Relaxed crystal structures

Nb4VGeB2 (I4/mcm), relaxed in r2SCAN:
{"group": "I4/mcm", "cell": {"a": 6.155, "c": 11.659}, "sites": [["V", "4c", 0, 0, 0], ["Nb", "16l", 0.1699, 0.6699, 0.1339], ["Ge", "4a", 0, 0, 0.25], ["B", "8h", 0.3808, 0.8808, 0]]}

NbMo4SiB2 (I4/mcm), relaxed in r2SCAN:
{"group": "I4/mcm", "cell": {"a": 6.079, "c": 11.138}, "sites": [["Nb", "4c", 0, 0, 0], ["Mo", "16l", 0.1639, 0.6639, 0.1399], ["Si", "4a", 0, 0, 0.25], ["B", "8h", 0.3836, 0.8836, 0]]}

TaNb4SiB2 (I4/mcm), relaxed in r2SCAN:
{"group": "I4/mcm", "cell": {"a": 6.239, "c": 11.646}, "sites": [["Ta", "4c", 0, 0, 0], ["Nb", "16l", 0.1686, 0.6686, 0.1381], ["Si", "4a", 0, 0, 0.25], ["B", "8h", 0.385, 0.885, 0]]}

HfNb4GeB2 (I4/mcm), relaxed in r2SCAN:
{"group": "I4/mcm", "cell": {"a": 6.333, "c": 11.749}, "sites": [["Hf", "4c", 0, 0, 0], ["Nb", "16l", 0.167, 0.667, 0.1369], ["Ge", "4a", 0, 0, 0.25], ["B", "8h", 0.3876, 0.8876, 0]]}

TiNb4SiB2 (I4/mcm), relaxed in r2SCAN:
{"group": "I4/mcm", "cell": {"a": 6.193, "c": 11.615}, "sites": [["Ti", "4c", 0, 0, 0], ["Nb", "16l", 0.17, 0.67, 0.1367], ["Si", "4a", 0, 0, 0.25], ["B", "8h", 0.3838, 0.8838, 0]]}
